Relaxed point defects in AlGaN2 (Pna21)

Each is one defect in a periodic cell, named by the atoms that it adds and removes. Nearby atoms may have rearranged, and its site needn't be the most stable one. Unless it was free, the lattice is the bulk crystal's, which may come from another functional.

N in place of one Ga atom (Al16Ga15N33, charge -1, atomic moments summing to 0.7 μB), loosely relaxed in r2SCAN:
64
Lattice="-5.4444 -6.2825 5.0919 5.4444 -6.2825 5.0919 -5.4444 6.2825 5.0919" pbc="T T T"
N 0.479 -2.33 1.964
Al -0.452 -0.79 2.535
N -3.381 -2.217 4.368
N -0.432 -0.77 4.427
N 2.165 -5.465 4.514
N -3.241 -5.437 4.504
N -0.578 -3.902 4.523
N -3.184 0.862 4.501
N -4.744 -1.946 4.955
Al -5.041 -5.483 5.068
Al 0.384 -5.449 5.108
Al 3.187 -3.955 5.063
Al -2.415 -3.858 5.082
Ga 0.462 -2.351 5.105
Ga -2.261 -0.724 5.099
Al -4.936 0.777 5.102
Al -2.248 2.369 5.097
Ga -4.977 3.896 5.089
N -5.016 -5.554 6.972
N 0.414 -5.514 6.987
N -2.329 -3.863 6.97
N 3.141 -3.891 6.962
N -5.037 0.741 6.982
N -2.324 2.393 6.968
N -2.24 -7.103 7.089
N 3.2 -7.084 7.057
N 0.485 -2.325 7.066
N -2.241 -0.822 7.055
Al 2.201 -8.61 7.524
Al -0.403 -7.119 7.524
Al -3.17 -8.648 7.64
Ga -3.19 -5.49 7.641
Ga 2.257 -5.474 7.631
Ga -5.903 -3.932 7.614
Ga -0.486 -3.923 7.635
N -4.97 -2.326 7.615
Al -0.445 -0.785 7.65
Al -3.174 -2.345 7.703
Al -5.892 -0.786 7.702
Ga -3.19 0.791 7.652
Ga -5.918 2.357 7.653
N -0.155 -7.151 9.445
N -0.588 -10.411 9.504
N -3.146 -8.688 9.527
N -8.58 -2.381 9.523
N -0.411 -0.796 9.534
N -3.135 -5.512 9.611
N -5.939 -4.056 9.613
N -0.472 -4.021 9.602
N -3.04 -2.402 9.594
N -5.943 -0.661 9.592
Ga -4.988 -2.367 9.942
Ga -2.145 -7.153 10.171
Al -4.97 -5.529 10.183
Al -2.25 -3.951 10.216
Ga -7.741 -0.751 10.21
Ga -2.251 -0.759 10.187
N -4.988 -2.354 12.001
N -2.212 -7.114 12.128
N -5.002 -5.57 12.054
N -2.309 -3.887 12.109
Al -3.153 -8.643 12.72
Ga -3.19 -5.516 12.725
Ga -5.904 -3.936 12.73

N in place of one Ga atom (Al16Ga15N33, charge -3, atomic moments summing to 0.7 μB), loosely relaxed in r2SCAN:
64
Lattice="-5.4444 -6.2825 5.0919 5.4444 -6.2825 5.0919 -5.4444 6.2825 5.0919" pbc="T T T"
N 0.446 -2.317 1.993
Al -0.492 -0.779 2.551
N -3.286 -2.795 4.095
N -0.445 -0.723 4.444
N -3.234 -5.533 4.528
N 2.159 -5.451 4.547
N -0.538 -3.948 4.521
N -3.24 0.908 4.496
Al -5.037 -5.463 5.085
Al 0.389 -5.483 5.113
Al -2.341 -3.988 5.13
Al 3.162 -3.926 5.084
Ga 0.408 -2.346 5.112
Al -5.032 0.74 5.082
Al -2.296 2.395 5.106
Ga -4.994 3.917 5.115
Ga -2.212 -0.53 5.233
N -3.154 -2.111 5.265
N 3.176 -7.096 7.038
N -5.05 -5.549 6.984
N 0.406 -5.531 6.981
N -2.285 -3.993 7.023
N 3.099 -3.89 6.977
N -5.044 0.757 6.988
N -2.348 2.418 6.984
N -2.286 -7.137 7.061
N 0.447 -2.309 7.075
N -2.193 -0.701 7.183
Al 2.19 -8.656 7.427
Al -3.199 -2.344 7.363
N -5.014 -2.325 7.466
Ga 2.228 -5.495 7.631
Ga -5.935 -3.92 7.601
Al -5.921 -0.788 7.636
Ga -5.959 2.354 7.642
Al -3.205 -8.64 7.667
Al -0.47 -7.092 7.651
Ga -3.217 -5.538 7.669
Ga -0.476 -3.949 7.673
Al -0.429 -0.747 7.705
Ga -3.22 0.833 7.698
N -0.613 -10.403 9.546
N -3.204 -8.677 9.548
N -0.514 -6.904 9.453
N -8.613 -2.389 9.52
N -3.086 -2.39 9.475
N -5.945 -0.675 9.538
N -3.248 -5.464 9.608
N -5.989 -4.016 9.605
N -0.469 -3.95 9.617
N -0.407 -0.773 9.575
Ga -4.99 -2.349 9.92
Al -2.278 -3.935 10.117
Ga -2.276 -0.779 10.13
Ga -2.217 -7.083 10.168
Al -5.006 -5.475 10.205
Ga -7.734 -0.803 10.209
N -2.306 -3.921 11.996
N -5.031 -2.307 11.984
N -2.272 -7.106 12.144
N -5.017 -5.523 12.082
Al -3.189 -8.634 12.723
Ga -3.194 -5.489 12.746
Ga -5.912 -3.879 12.784

N in place of one Ga atom (Al16Ga15N33, charge -5, atomic moments summing to 0.8 μB), loosely relaxed in r2SCAN:
64
Lattice="-5.4444 -6.2825 5.0919 5.4444 -6.2825 5.0919 -5.4444 6.2825 5.0919" pbc="T T T"
N 0.439 -2.324 1.996
Al -0.597 -0.872 2.657
N -2.23 -2.378 3.786
N 2.159 -5.451 4.491
N -3.238 -5.399 4.508
N -0.384 -0.687 4.518
N -3.244 0.803 4.506
N -0.46 -4.007 4.613
Al 0.421 -5.507 5.139
Al -5.04 -5.439 5.098
Al 3.136 -3.935 5.076
Al -2.428 -3.729 5.098
Ga 0.398 -2.346 5.1
Ga -2.44 -0.936 5.087
Al -5.048 0.734 5.1
Al -2.315 2.327 5.109
Ga -4.996 3.926 5.128
N -3.7 -2.37 5.555
N 3.186 -7.006 6.866
N -2.293 -7.135 7.047
N -5.079 -5.585 6.999
N 0.427 -5.56 6.999
N 3.085 -3.888 6.982
N -5.08 0.765 7.001
N -2.356 2.419 6.977
N -2.248 -3.986 7.066
N 0.467 -2.314 7.074
N -2.199 -0.731 7.149
Al 2.3 -8.626 7.363
Al -3.23 -2.356 7.41
Ga -3.23 -5.523 7.647
Ga 2.239 -5.523 7.632
Ga -5.951 -3.958 7.63
Al -0.436 -0.751 7.647
Ga -3.232 0.806 7.638
Al -3.22 -8.638 7.658
Al -0.47 -7.094 7.662
Ga -0.453 -3.961 7.655
N -5.07 -2.336 7.657
Al -5.941 -0.769 7.674
Ga -6.047 2.418 7.752
N -0.581 -6.857 9.445
N -0.65 -10.421 9.535
N -3.191 -8.673 9.54
N -8.599 -2.391 9.536
N -3.074 -2.382 9.495
N -0.356 -0.764 9.522
N -3.263 -5.45 9.588
N -6.007 -4.025 9.643
N -0.435 -3.942 9.604
N -5.96 -0.666 9.582
Ga -5 -2.355 9.914
Ga -2.235 -0.74 10.043
Al -2.256 -3.948 10.062
Ga -2.261 -7.065 10.173
Al -5.013 -5.47 10.223
Ga -7.76 -0.732 10.201
N -2.312 -3.978 11.905
N -5.016 -5.507 12.09
N -4.983 -2.314 12.054
N -2.288 -7.102 12.16
Al -3.192 -8.635 12.739
Ga -3.203 -5.464 12.729
Ga -5.92 -3.886 12.783

N in place of one Al atom (Al15Ga16N33, charge +2), loosely relaxed in r2SCAN:
64
Lattice="-5.4444 -6.2825 5.0919 5.4444 -6.2825 5.0919 -5.4444 6.2825 5.0919" pbc="T T T"
N 0.504 -2.343 1.968
Al -0.449 -0.821 2.461
N -3.132 -2.371 4.427
N -0.381 -0.741 4.355
N 2.212 -5.466 4.499
N -0.545 -3.987 4.516
N -3.191 0.817 4.523
N -3.527 -5.46 4.6
N -4.989 -5.499 5.085
Al 0.418 -5.499 5.107
Al 3.173 -4.005 5.121
Al -2.333 -3.891 5.121
Ga -4.918 -2.363 5.123
Ga 0.465 -2.372 5.078
Ga -2.217 -0.773 5.084
Al -4.99 0.782 5.092
Al -2.24 2.338 5.083
Ga -4.919 3.928 5.124
N -5.014 -5.538 6.656
N 3.206 -7.104 7.048
N 0.421 -5.536 7.001
N -2.303 -3.876 6.985
N 3.149 -3.902 6.982
N -5.018 0.745 6.98
N -2.252 2.379 6.996
N 0.478 -8.624 7.064
N -2.243 -7.119 7.056
N -4.946 -2.303 7.062
N 0.477 -2.298 7.066
N -2.195 -0.814 7.075
Al 2.277 -8.64 7.628
Al -0.444 -7.083 7.642
Ga -3.144 -5.499 7.572
Ga -5.906 -3.898 7.568
Ga -0.457 -3.916 7.639
Al -5.905 -0.771 7.64
Al -0.403 -0.73 7.616
Ga -3.184 0.781 7.626
Ga -5.915 2.336 7.64
Al -3.145 -8.665 7.653
Ga 2.255 -5.503 7.66
Al -3.147 -2.333 7.652
N -3.093 -8.727 9.544
N -0.421 -7.079 9.539
N -3.195 -5.458 9.533
N -5.893 -3.975 9.529
N -8.577 -2.414 9.519
N -3.105 -2.349 9.543
N -5.927 -0.734 9.538
N -0.472 -3.921 9.607
N -0.259 -0.477 9.622
N -0.316 -10.521 9.691
Al -4.973 -5.498 10.125
Ga -2.265 -7.073 10.182
Al -2.271 -3.921 10.179
Ga -4.983 -2.349 10.173
Ga -7.755 -0.829 10.213
Ga -2.264 -0.723 10.21
N -5.009 -5.532 11.999
N -2.315 -3.914 12.089
N -2.259 -7.089 12.163
Al -3.168 -8.643 12.72
Ga -3.238 -5.503 12.705
Ga -5.86 -3.977 12.704

N in place of one Al atom (Al15Ga16N33, charge -2), loosely relaxed in r2SCAN:
64
Lattice="-5.4444 -6.2825 5.0919 5.4444 -6.2825 5.0919 -5.4444 6.2825 5.0919" pbc="T T T"
N 0.495 -2.274 1.952
Al -0.448 -0.781 2.612
N -3.014 -5.463 4.427
N -3.127 -2.412 4.429
N 2.15 -5.481 4.472
N -0.443 -3.947 4.51
N -0.471 -0.856 4.509
N -3.197 0.822 4.504
Al 0.41 -5.503 5.085
Al 3.218 -4.074 5.09
Al -2.257 -3.961 5.062
Ga -4.951 -2.49 5.057
Ga 0.5 -2.377 5.125
Ga -2.276 -0.808 5.108
Al -4.993 0.796 5.076
Al -2.299 2.38 5.096
Ga -4.964 4.109 5.078
N -2.203 -7.125 7.046
N 0.424 -5.531 6.991
N -2.261 -3.881 6.965
N 3.144 -3.888 6.981
N -4.95 -2.345 7.022
N -5.041 0.752 6.959
N -2.326 2.383 6.972
N 0.507 -8.605 7.06
N 3.213 -7.109 7.051
N 0.493 -2.291 7.096
N -2.257 -0.818 7.056
Al -3.153 -8.636 7.649
Al 2.294 -8.648 7.641
Al -0.427 -7.089 7.642
Ga -3.11 -5.5 7.645
Ga 2.277 -5.5 7.636
Al -3.158 -2.372 7.63
Al -5.881 -0.802 7.626
Al -0.427 -0.693 7.552
Ga -3.212 0.782 7.626
Ga -5.894 2.379 7.638
Ga -5.907 -3.928 7.66
Ga -0.445 -3.899 7.651
N -4.961 -5.52 7.758
N -0.502 -10.361 9.452
N -3.105 -8.728 9.542
N -0.366 -7.085 9.528
N -8.593 -2.368 9.526
N -3.127 -2.408 9.52
N -5.827 -0.773 9.513
N -0.504 -0.508 9.455
N -3.031 -5.478 9.641
N -0.429 -3.881 9.611
N -5.976 -3.885 9.656
Al -4.949 -5.502 9.862
N -0.512 -11.701 10.245
Ga -2.209 -7.112 10.197
Al -2.224 -3.916 10.201
Ga -4.965 -2.357 10.19
Ga -7.695 -0.747 10.155
Ga -2.288 -0.735 10.176
N -4.965 -5.531 11.899
N -2.211 -7.137 12.138
N -2.268 -3.865 12.07
Ga -5.874 -3.991 12.602
Al -3.154 -8.63 12.735
Ga -3.179 -5.504 12.737

N in place of one Al atom (Al15Ga16N33, charge -4), loosely relaxed in r2SCAN:
64
Lattice="-5.4444 -6.2825 5.0919 5.4444 -6.2825 5.0919 -5.4444 6.2825 5.0919" pbc="T T T"
N 0.498 -2.344 1.978
Al -0.432 -0.835 2.62
N -3.003 -5.462 4.428
N -3.101 -2.398 4.404
N 2.199 -5.453 4.483
N -0.448 -3.98 4.516
N -0.479 -0.878 4.513
N -3.198 0.807 4.523
Ga -4.922 -2.329 5.036
Al 0.444 -5.525 5.081
Al -2.268 -3.958 5.068
Ga 0.492 -2.398 5.113
Ga -2.265 -0.804 5.114
Al -4.983 0.779 5.1
Al -2.254 2.367 5.064
Ga -4.98 3.957 5.092
Al 3.213 -3.986 5.156
N 0.517 -8.592 7.032
N 0.414 -5.554 6.974
N -2.267 -3.88 6.974
N -4.922 -2.303 7.001
N 0.494 -2.338 7.034
N -2.265 -0.816 7.042
N -5.031 0.73 6.982
N -2.317 2.376 6.954
N -2.204 -7.138 7.052
N 3.236 -7.09 7.059
N 3.001 -3.862 7.067
Ga -5.876 -4.051 7.248
Al 2.297 -8.633 7.607
Al -0.426 -7.096 7.63
Al -5.885 -0.825 7.643
Al -0.433 -0.79 7.587
Ga -3.184 0.785 7.638
Al -3.144 -8.658 7.653
Ga -3.102 -5.51 7.663
Ga 2.257 -5.5 7.654
Ga -0.435 -3.914 7.661
Al -3.153 -2.357 7.665
Ga -5.906 2.338 7.656
N -4.939 -5.595 7.789
N -0.522 -1.041 9.35
N -0.547 -9.97 9.41
N -3.139 -8.688 9.541
N -0.386 -7.002 9.508
N -3.137 -2.395 9.54
N -5.837 -0.776 9.519
N -0.437 -4.001 9.613
N -5.961 -3.911 9.624
N -8.591 -2.383 9.559
N -3.048 -5.468 9.657
Al -4.972 -5.5 9.83
Ga -2.218 -7.097 10.203
Al -2.228 -3.905 10.191
Ga -4.97 -2.392 10.15
Ga -7.716 -0.756 10.164
Ga -2.111 -0.659 10.172
N -0.543 -11.039 10.516
N -4.993 -5.576 11.925
N -2.274 -3.873 12.069
N -2.22 -7.14 12.152
Ga -5.855 -3.994 12.629
Ga -3.215 -5.508 12.746
Al -3.198 -8.617 12.777

N in place of one Al atom (Al15Ga16N33, charge -6), loosely relaxed in r2SCAN:
64
Lattice="-5.4444 -6.2825 5.0919 5.4444 -6.2825 5.0919 -5.4444 6.2825 5.0919" pbc="T T T"
N 0.485 -2.27 1.932
Al -0.41 -0.721 2.55
N -3.196 -2.385 4.346
N -0.425 -3.957 4.447
N 2.227 -5.459 4.456
N -0.572 -0.82 4.457
N -3.217 0.828 4.463
Al -2.296 -3.953 4.91
Al 0.452 -5.501 5.036
Al 3.136 -3.9 5.021
Ga -4.999 -2.446 5.046
Ga 0.421 -2.336 5.077
Ga -2.341 -0.822 5.082
Al -5.001 0.793 5.052
Al -2.316 2.38 5.062
Ga -4.997 4.022 5.063
N -2.27 -3.716 6.726
N -2.133 -7.268 6.817
N 0.479 -5.544 6.902
N -5.306 -5.444 6.938
N 3.031 -3.868 6.903
N -5.05 0.754 6.94
N -2.387 2.4 6.93
N 0.488 -8.595 6.998
N 3.182 -7.105 7.017
N -4.965 -2.31 7.011
N 0.441 -2.323 7.017
N -2.333 -0.811 7.02
Al -3.186 -8.567 7.573
Al 2.258 -8.606 7.583
Al -0.467 -7.035 7.598
Ga 2.284 -5.503 7.578
Ga -0.553 -4.003 7.646
Ga -6.003 -3.875 7.557
Al -3.19 -2.39 7.577
Al -5.882 -0.801 7.607
Al -0.506 -0.773 7.605
Ga -3.207 0.796 7.603
Ga -5.889 2.408 7.597
Ga -2.577 -5.487 7.795
N -4.371 -5.718 8.118
N -8.396 0.82 9.274
N -0.559 -0.918 9.394
N -0.65 -10.052 9.478
N -3.204 -8.633 9.467
N -0.354 -7.044 9.504
N -3.164 -2.461 9.469
N -8.624 -2.405 9.458
N -5.79 -0.764 9.466
N -6.008 -3.918 9.553
N -0.405 -3.932 9.632
Al -4.964 -5.52 9.946
Ga -7.73 -0.74 10.019
Ga -4.989 -2.387 10.148
Ga -2.228 -0.793 10.145
Ga -2.197 -7.104 10.181
Al -2.216 -3.946 10.185
N -3.144 -5.503 10.376
N -5.195 -5.525 11.98
N -2.172 -7.261 12.142
N -2.218 -3.736 12.063
Ga -3.219 -5.499 12.452
Al -3.234 -8.648 12.69
Ga -5.945 -3.938 12.723

N in place of one Al atom (Al15Ga16N33, charge +1, atomic moments summing to 0.8 μB), loosely relaxed in r2SCAN:
64
Lattice="-5.4444 -6.2825 5.0919 5.4444 -6.2825 5.0919 -5.4444 6.2825 5.0919" pbc="T T T"
N 0.493 -2.37 1.975
Al -0.44 -0.846 2.491
N -3.153 -2.388 4.433
N -0.413 -0.729 4.378
N 2.229 -5.446 4.501
N -0.566 -3.999 4.528
N -3.198 0.809 4.512
N -3.471 -5.574 4.66
Al 0.433 -5.498 5.103
Al -2.37 -3.929 5.128
Al 3.161 -3.912 5.074
Ga 0.417 -2.358 5.093
Ga -4.997 -2.337 5.07
Ga -2.24 -0.787 5.093
Al -4.991 0.796 5.099
Al -2.232 2.328 5.056
Ga -4.908 3.885 5.129
N -4.821 -5.762 5.202
N -4.939 -5.656 6.667
N -2.289 2.39 6.942
N 0.501 -8.591 7.011
N 0.428 -5.523 6.991
N -2.306 -3.893 6.995
N 3.148 -3.904 6.964
N -4.934 -2.306 7.043
N -5.011 0.741 6.989
N -2.221 -7.14 7.064
N 3.22 -7.108 7.054
N 0.471 -2.288 7.078
N -2.188 -0.816 7.089
Ga -5.887 -3.924 7.499
Al 2.273 -8.642 7.631
Al -0.426 -7.074 7.638
Ga -3.129 -5.525 7.605
Ga 2.266 -5.503 7.646
Ga -0.457 -3.912 7.641
Al -3.145 -2.339 7.647
Al -5.898 -0.786 7.626
Ga -3.168 0.794 7.627
Al -3.159 -8.668 7.654
Al -0.392 -0.715 7.658
Ga -5.924 2.322 7.656
N -0.564 -10.091 9.539
N -3.196 -8.671 9.542
N -0.435 -6.991 9.524
N -5.884 -3.978 9.492
N -8.564 -2.429 9.508
N -3.07 -2.339 9.539
N -5.891 -0.739 9.519
N -3.205 -5.447 9.555
N -0.472 -3.932 9.608
N -0.181 -0.577 9.669
Al -4.986 -5.489 10.147
Ga -4.953 -2.353 10.147
Ga -2.271 -7.066 10.174
Al -2.267 -3.92 10.187
Ga -7.695 -0.869 10.216
Ga -2.225 -0.702 10.215
N -5.032 -5.497 12.033
N -2.321 -3.926 12.101
N -2.26 -7.09 12.161
Al -3.164 -8.648 12.714
Ga -3.255 -5.512 12.73
Ga -5.908 -3.896 12.74

N in place of one Al atom (Al15Ga16N33, charge -1, atomic moments summing to 0.7 μB), loosely relaxed in r2SCAN:
64
Lattice="-5.4444 -6.2825 5.0919 5.4444 -6.2825 5.0919 -5.4444 6.2825 5.0919" pbc="T T T"
N 0.486 -2.27 1.948
Al -0.455 -0.786 2.625
N -3.15 -2.424 4.431
N 2.192 -5.467 4.514
N -0.438 -3.953 4.508
N -0.488 -0.856 4.517
N -3.2 0.824 4.509
Al 0.418 -5.504 5.097
Al -2.256 -3.963 5.062
Al 3.127 -3.966 5.089
Ga -4.963 -2.492 5.076
Ga 0.48 -2.373 5.126
Ga -2.297 -0.81 5.113
Al -4.993 0.786 5.082
Al -2.305 2.38 5.109
Ga -4.967 4.063 5.084
N -2.209 -7.113 7.038
N 3.216 -7.101 7.047
N 0.423 -5.535 6.999
N -2.266 -3.88 6.961
N 3.145 -3.89 6.97
N -4.956 -2.346 7.028
N -5.03 0.752 6.969
N -2.328 2.389 6.992
N 0.5 -8.614 7.076
N 0.493 -2.298 7.093
N -2.26 -0.816 7.066
Al -0.426 -0.699 7.503
Al -3.161 -8.616 7.63
Al 2.291 -8.648 7.642
Al -0.435 -7.089 7.645
Ga -3.126 -5.493 7.638
Ga 2.269 -5.498 7.643
Ga -0.451 -3.906 7.648
Al -3.161 -2.373 7.625
Al -5.881 -0.797 7.63
Ga -3.207 0.785 7.645
Ga -5.895 2.375 7.637
N -4.985 -5.512 7.746
Ga -5.919 -3.908 7.688
N -0.481 -0.475 9.434
N -0.536 -10.496 9.494
N -3.118 -8.683 9.524
N -0.377 -7.101 9.534
N -8.602 -2.366 9.529
N -3.122 -2.399 9.519
N -5.822 -0.767 9.517
N -8.478 0.82 9.511
N -3.047 -5.465 9.631
N -0.436 -3.892 9.609
N -5.983 -3.875 9.667
Al -4.96 -5.496 9.856
N -0.117 -11.784 10.117
Ga -2.216 -7.079 10.204
Al -2.229 -3.918 10.2
Ga -4.971 -2.351 10.203
Ga -2.306 -0.765 10.184
Ga -7.694 -0.743 10.153
N -4.962 -5.528 11.893
N -2.213 -7.134 12.141
N -2.268 -3.861 12.068
Ga -5.882 -4.003 12.592
Al -3.157 -8.626 12.738
Ga -3.176 -5.499 12.72

N in place of one Al atom (Al15Ga16N33, charge -3, atomic moments summing to 0.7 μB), loosely relaxed in r2SCAN:
64
Lattice="-5.4444 -6.2825 5.0919 5.4444 -6.2825 5.0919 -5.4444 6.2825 5.0919" pbc="T T T"
N 0.496 -2.347 1.966
Al -0.437 -0.842 2.604
N -3.03 -5.457 4.44
N -3.089 -2.392 4.41
N 2.197 -5.478 4.476
N -0.443 -3.981 4.515
N -0.469 -0.875 4.502
N -3.193 0.808 4.514
Al 0.437 -5.53 5.081
Al -2.262 -3.959 5.069
Al 3.129 -3.987 5.12
Ga 0.485 -2.394 5.116
Ga -4.888 -2.285 5.06
Ga -2.248 -0.8 5.117
Al -4.982 0.789 5.092
Al -2.261 2.366 5.064
Ga -4.988 3.974 5.078
N 0.508 -8.613 7.049
N -2.203 -7.138 7.045
N 3.227 -7.101 7.047
N 0.425 -5.555 6.974
N -2.264 -3.887 6.973
N 3.045 -3.874 7.02
N -4.923 -2.309 7.011
N 0.501 -2.337 7.046
N -2.255 -0.826 7.05
N -5.029 0.728 6.975
N -2.313 2.373 6.957
Ga -5.873 -4.014 7.394
Al -3.155 -8.652 7.633
Al 2.3 -8.642 7.615
Al -0.428 -7.094 7.625
Ga 2.268 -5.51 7.644
Al -5.884 -0.818 7.645
Al -0.426 -0.782 7.609
Ga -3.189 0.771 7.626
N -4.939 -5.603 7.746
Ga -3.101 -5.515 7.658
Ga -0.436 -3.92 7.655
Al -3.149 -2.368 7.657
Ga -5.901 2.338 7.652
N -0.492 -0.926 9.408
N -0.492 -9.999 9.474
N -3.134 -8.69 9.525
N -0.385 -7.006 9.505
N -8.592 -2.39 9.546
N -3.142 -2.415 9.537
N -5.84 -0.781 9.523
N -0.442 -3.985 9.606
N -5.963 -3.913 9.58
N -3.052 -5.476 9.653
Al -4.965 -5.512 9.826
Ga -2.216 -7.094 10.204
Al -2.228 -3.922 10.198
Ga -4.976 -2.393 10.16
Ga -7.724 -0.755 10.158
Ga -2.168 -0.736 10.157
N -0.569 -10.965 10.512
N -4.999 -5.563 11.936
N -2.217 -7.14 12.15
N -2.272 -3.879 12.073
Ga -5.876 -3.995 12.627
Ga -3.211 -5.508 12.749
Al -3.181 -8.626 12.764

N in place of one Al atom (Al15Ga16N33, charge -5, atomic moments summing to 0.6 μB), loosely relaxed in r2SCAN:
64
Lattice="-5.4444 -6.2825 5.0919 5.4444 -6.2825 5.0919 -5.4444 6.2825 5.0919" pbc="T T T"
N 0.469 -2.296 1.925
Al -0.436 -0.729 2.528
N -3.176 -2.407 4.384
N -0.559 -0.816 4.448
N 2.226 -5.457 4.463
N -0.439 -3.959 4.473
N -3.217 0.829 4.457
Al 0.453 -5.504 5.049
Al -2.286 -3.954 5.002
Al 3.143 -3.902 5.02
Ga -4.999 -2.458 5.046
Al -5.001 0.792 5.05
Ga -5 4.021 5.05
Ga 0.427 -2.332 5.067
Ga -2.33 -0.809 5.075
Al -2.304 2.37 5.055
N -5.462 -5.438 6.834
N -2.13 -7.257 6.908
N 0.469 -5.543 6.919
N -2.25 -3.76 6.852
N 3.007 -3.834 6.902
N -5.048 0.758 6.943
N -2.364 2.385 6.924
N 0.497 -8.607 6.999
N 3.157 -7.142 7.021
N -4.967 -2.299 7.017
N 0.455 -2.309 7.006
N -2.311 -0.803 7.013
Al -3.188 -8.6 7.586
Al 2.253 -8.64 7.609
Al -0.432 -7.065 7.61
Ga 2.296 -5.502 7.573
Ga -0.477 -3.951 7.631
Ga -6.021 -3.862 7.553
Al -3.183 -2.365 7.609
Al -5.89 -0.786 7.612
Al -0.482 -0.76 7.579
Ga -3.204 0.794 7.606
Ga -5.901 2.389 7.618
Ga -2.683 -5.504 7.802
N -4.484 -5.71 7.975
N -0.652 -10.049 9.445
N -0.558 -0.925 9.365
N -8.426 0.815 9.424
N -3.203 -8.632 9.475
N -0.356 -7.043 9.507
N -5.994 -3.918 9.546
N -8.613 -2.397 9.475
N -3.163 -2.438 9.493
N -5.806 -0.764 9.477
N -0.427 -3.946 9.605
Al -4.933 -5.515 9.861
N -3.036 -5.476 9.939
Ga -4.985 -2.384 10.15
Ga -7.716 -0.757 10.092
Ga -2.214 -0.777 10.149
Ga -2.186 -7.118 10.195
Al -2.209 -3.899 10.216
N -5.064 -5.532 11.934
N -2.214 -7.168 12.143
N -2.265 -3.829 12.081
Ga -3.219 -5.497 12.64
Al -3.232 -8.617 12.701
Ga -5.921 -3.951 12.695

Ga in place of one N atom (Al16Ga17N31, charge +2), loosely relaxed in r2SCAN:
64
Lattice="-5.4444 -6.2825 5.0919 5.4444 -6.2825 5.0919 -5.4444 6.2825 5.0919" pbc="T T T"
N 0.488 -2.338 1.976
Al -0.455 -0.925 2.684
N 2.237 -5.464 4.517
N -0.506 -3.974 4.54
N -3.149 -2.403 4.458
N -0.422 -0.735 4.525
N -3.215 0.819 4.497
N -3.32 -5.457 4.654
Al 0.449 -5.496 5.115
Al -2.285 -3.919 5.141
Al 3.145 -3.92 5.081
Ga 0.465 -2.388 5.117
Ga -4.988 -2.346 5.099
Ga -2.303 -0.776 5.1
Al -4.995 0.8 5.11
Al -2.312 2.351 5.067
Ga -4.989 3.941 5.105
Ga -4.636 -5.359 6.471
N -2.366 2.363 6.937
N 0.574 -8.566 7.005
N 0.443 -5.53 6.996
N -2.353 -3.966 7.043
N 3.065 -3.842 6.97
N -2.293 -0.857 7.041
N -5.025 0.759 6.996
N -2.08 -7.251 7.088
N 3.263 -7.081 7.083
N 0.452 -2.352 7.057
N -4.977 -2.255 7.064
Ga 2.271 -5.48 7.641
Ga -6.025 -3.795 7.622
Al -0.542 -0.906 7.576
Al -3.169 -8.664 7.651
Al 2.313 -8.629 7.666
Al -0.342 -7.079 7.665
Ga -0.457 -3.961 7.671
Al -3.204 -2.384 7.666
Al -5.891 -0.75 7.67
Ga -3.198 0.758 7.651
Ga -5.88 2.339 7.677
Ga -2.92 -5.716 7.899
N -0.565 -10.119 9.437
N -3.171 -8.666 9.538
N -8.611 -2.377 9.546
N -3.131 -2.389 9.545
N -0.457 -0.761 9.489
N -5.888 -0.724 9.542
N -0.412 -7.015 9.551
N -5.927 -3.964 9.616
N -0.48 -3.95 9.621
N -3.168 -5.478 9.797
Al -2.247 -3.893 10.227
Ga -4.964 -2.321 10.151
Ga -7.698 -0.816 10.236
Ga -2.263 -0.771 10.206
Ga -2.218 -7.133 10.251
Al -4.998 -5.481 10.252
N -2.262 -3.867 12.118
N -2.241 -7.122 12.203
N -5.053 -5.515 12.27
Ga -3.087 -5.487 12.634
Ga -6.014 -3.714 12.578
Al -3.22 -8.623 12.765
Al -5.116 -5.411 14.267

Ga in place of one N atom (Al16Ga17N31, charge +4), loosely relaxed in r2SCAN:
64
Lattice="-5.4444 -6.2825 5.0919 5.4444 -6.2825 5.0919 -5.4444 6.2825 5.0919" pbc="T T T"
N 0.455 -2.314 1.961
Al -0.475 -0.802 2.565
N -3.26 -5.47 4.518
N 2.195 -5.438 4.48
N -0.536 -3.971 4.533
N -3.191 -2.387 4.451
N -0.479 -0.736 4.456
N -3.261 0.838 4.516
Ga -5.052 -2.363 4.875
Al -5.062 -5.533 5.046
Al 0.421 -5.511 5.031
Al -2.328 -3.928 5.094
Al 3.105 -3.908 5.069
Ga 0.412 -2.352 5.063
Ga -2.31 -0.774 5.084
Al -5.062 0.823 5.053
Al -2.316 2.367 5.087
Ga -4.951 3.93 5.134
N -5.057 -5.551 6.943
N 0.455 -5.628 6.919
N -5.053 0.773 6.945
N 0.462 -8.6 7.033
N -2.27 -7.093 7.04
N 3.086 -3.875 6.964
N -2.333 -3.807 7.035
N -2.332 2.386 6.969
N 3.185 -7.102 7.08
N 0.371 -2.313 7.075
N -2.271 -0.904 7.103
Ga -3.745 -2.352 7.343
Ga -0.375 -4.089 7.443
Al -0.386 -0.62 7.46
Al -3.195 -8.635 7.632
Al 2.243 -8.638 7.632
Al -0.49 -7.095 7.608
Ga -3.214 -5.501 7.629
Ga -6.032 -4.059 7.641
Ga -3.21 0.791 7.628
Ga 2.252 -5.512 7.666
Al -6.039 -0.618 7.653
Ga -5.933 2.387 7.661
Al -1.599 -2.373 8.467
N -0.561 -0.853 9.402
N -3.205 -8.67 9.521
N -0.482 -7.012 9.517
N -0.617 -3.86 9.481
N -8.625 -2.386 9.521
N -3.157 -2.395 9.504
N -5.897 -0.763 9.486
N -0.541 -10.265 9.586
N -3.255 -5.481 9.572
N -5.961 -3.94 9.554
Al -5.028 -5.475 10.127
Ga -2.331 -7.078 10.159
Ga -5.033 -2.354 10.176
Ga -7.743 -0.787 10.184
Al -2.385 -4.018 10.264
Ga -2.373 -0.684 10.276
N -4.999 -5.426 12.009
N -2.308 -7.109 12.122
N -2.314 -3.89 12.104
Al -3.226 -8.628 12.738
Ga -5.955 -3.892 12.695
Ga -3.208 -5.474 12.753
